Relaxed structures: Pna21 LiB3O5(100) on R-3c Al2O3(01-12)

2 cells of LiB3O5(100) on 3 of Al2O3(01-12), with [001] along [01-1-1]; the film is strained by −1.0% and −2.8% in the plane and +2.0% along its normal. The learned potential PET-MAD placed the film on the substrate, for up to three pairs of terminations. DFT then relaxed up to 6 Å on each side of the interface, with the rest of the substrate held and the rest of the film rigid, and the same atoms of each slab alone.

The strained slab of Pna21 LiB3O5(100) alone (60 B, 20 Li and 100 O atoms), relaxed in r2SCAN+rVV10:
180
Lattice="0 5.1145 0 -14.2472 0 0 0 0 34.56" pbc="T T F"
O -7.43 4.797 6.832
O -0.263 4.787 6.982
B -8.702 4.769 7.43
B -6.509 0.382 7.529
O -9.448 3.709 7.521
B -1.548 5.06 7.467
B -13.5 0.373 7.554
Li -10.466 2.199 7.668
O -2.513 4.225 7.689
O -12.28 4.868 7.787
O -1.766 1.297 7.917
O -5.296 4.894 7.861
O -9.052 0.87 8.133
O -13.674 1.641 8.069
O -6.781 1.589 8.124
Li -3.559 0.629 8.241
B -0.711 1.9 8.539
B -8.05 1.658 8.68
B -5.521 4.018 8.911
B -12.447 4.099 8.915
O -11.545 3.073 9.19
O -4.559 3.089 9.237
Li -2.611 3.468 9.395
Li -9.689 3.741 9.462
O -6.668 4.102 9.606
O -0.926 2.579 9.685
O -13.527 4.268 9.702
O -8.257 2.361 9.821
B -11.939 2.071 10.106
B -4.902 2.07 10.121
O -11.082 1.049 10.194
O -3.974 1.081 10.181
B -7.123 3.03 10.508
B -14.082 3.167 10.494
O -6.054 2.066 10.824
O -13.077 2.159 10.83
O -2.403 4.704 11.036
O -9.538 4.687 11.082
B -10.615 0.513 11.433
B -3.479 0.507 11.423
O -0.367 3.665 11.748
O -7.532 3.617 11.772
B -8.413 4.654 11.812
B -1.274 4.674 11.777
O -11.688 4.87 12.11
O -4.555 4.86 12.092
O -10.183 1.57 12.346
O -3.059 1.57 12.346
Li -13.261 0.854 12.408
Li -6.137 0.854 12.408
O -8.053 0.58 12.653
O -0.93 0.58 12.653
B -9.032 1.496 13.045
B -1.908 1.496 13.045
B -11.377 4.083 13.167
B -4.253 4.083 13.167
O -12.362 3.188 13.583
O -5.239 3.188 13.583
Li -7.152 3.384 13.805
Li -0.028 3.384 13.805
O -10.211 4.101 13.844
O -3.087 4.101 13.844
O -8.725 2.271 14.122
O -1.601 2.271 14.122
O -12.886 1.117 14.42
O -5.763 1.117 14.42
B -11.997 2.139 14.413
B -4.873 2.139 14.413
B -9.79 3.052 14.784
B -2.667 3.052 14.784
O -10.869 2.125 15.143
O -3.745 2.125 15.143
O -7.305 4.682 15.287
O -0.181 4.682 15.287
B -13.351 0.496 15.649
B -6.228 0.496 15.649
O -9.322 3.674 16.012
O -2.198 3.674 16.012
B -8.433 4.696 16.018
B -1.309 4.696 16.018
O -12.285 4.828 16.308
O -5.162 4.828 16.308
Li -10.713 0.831 16.626
Li -3.589 0.831 16.626
O -13.771 1.543 16.59
O -6.648 1.543 16.59
O -8.801 0.63 16.847
O -1.678 0.63 16.847
B -7.815 1.524 17.265
B -0.691 1.524 17.265
B -12.592 4.052 17.384
B -5.469 4.052 17.384
O -11.614 3.136 17.777
O -4.49 3.136 17.777
Li -9.697 3.412 18.022
Li -2.573 3.412 18.022
O -13.743 4.124 18.083
O -6.62 4.124 18.083
O -8.114 2.307 18.337
O -0.991 2.307 18.337
O -11.062 1.079 18.637
O -3.939 1.079 18.637
B -11.955 2.101 18.628
B -4.832 2.101 18.628
B -14.154 3.06 19.012
B -7.03 3.06 19.012
O -13.075 2.128 19.374
O -5.952 2.128 19.374
O -9.516 4.684 19.523
O -2.392 4.684 19.523
B -10.593 0.503 19.884
B -3.469 0.503 19.884
O -7.5 3.637 20.257
O -0.377 3.637 20.257
B -8.395 4.658 20.268
B -1.271 4.658 20.268
O -11.677 4.867 20.56
O -4.553 4.867 20.56
O -10.183 1.57 20.811
O -3.059 1.57 20.811
Li -13.261 0.854 20.873
Li -6.137 0.854 20.873
O -8.053 0.58 21.118
O -0.93 0.58 21.118
B -9.032 1.496 21.51
B -1.908 1.496 21.51
B -11.377 4.083 21.632
B -4.253 4.083 21.632
O -12.362 3.188 22.048
O -5.239 3.188 22.048
Li -7.152 3.384 22.27
Li -0.028 3.384 22.27
O -10.211 4.101 22.308
O -3.087 4.101 22.308
O -8.725 2.271 22.587
O -1.601 2.271 22.587
O -12.91 1.119 22.877
O -5.787 1.119 22.877
B -12.012 2.139 22.881
B -4.889 2.139 22.881
B -9.801 3.045 23.239
B -2.677 3.045 23.239
O -10.887 2.136 23.616
O -3.763 2.136 23.616
O -7.305 4.695 23.795
O -0.182 4.695 23.795
B -13.4 0.576 24.128
B -6.277 0.576 24.128
O -9.319 3.619 24.479
O -2.195 3.619 24.479
B -8.441 4.652 24.52
B -1.318 4.652 24.52
O -12.306 5.067 24.9
O -5.183 5.067 24.9
O -13.906 1.664 24.967
O -6.782 1.664 24.967
Li -10.712 0.95 25.259
Li -3.588 0.95 25.259
O -8.822 0.551 25.39
O -1.699 0.551 25.39
B -7.888 1.51 25.709
B -0.764 1.51 25.709
B -12.544 4.45 26.078
B -5.421 4.45 26.078
Li -9.773 3.201 26.392
Li -2.649 3.201 26.392
O -13.839 4.219 26.524
O -6.715 4.219 26.524
O -8.099 2.337 26.801
O -0.975 2.337 26.801
O -11.515 3.88 26.767
O -4.392 3.88 26.767
O -10.84 1.67 26.96
O -3.717 1.67 26.96
B -14.024 2.982 27.092
B -6.901 2.982 27.092
B -11.762 2.535 27.222
B -4.638 2.535 27.222
O -13.047 2.304 27.731
O -5.923 2.304 27.731
